Relaxed structures from a DFT study of the gas-phase reaction MoO2Br2 + cyclo[CH2SiH2CH2SiH2] → MoO2(CH2SiH2CH2SiH2Br)Br; second reactant: a molecular model of a carbosilane ring of two Si, surface modeled: a low-k organosilicate

They can include metastable forms and fragments. Learned potentials proposed many of the starting structures.

A free molecule (2 Br, 2 C, 8 H, 1 Mo, 2 O and 2 Si atoms, singlet), relaxed in ωB97X-D3(BJ):
17
pbc="F F F"
Mo 0.524 -0.55 2.24
Br 2.804 -0.689 2.992
C 0.077 1.114 1.068
H -0.207 1.936 1.745
H 1.006 1.386 0.539
Si -1.304 0.799 -0.154
H -1.559 2.044 -0.932
H -2.538 0.452 0.597
C -0.883 -0.563 -1.366
H -0.943 -1.543 -0.869
H -1.642 -0.543 -2.167
Si 0.777 -0.395 -2.16
H 0.98 -1.323 -3.295
H 1.04 0.998 -2.596
Br 2.36 -0.892 -0.663
O -0.045 -1.905 1.452
O -0.447 -0.324 3.567
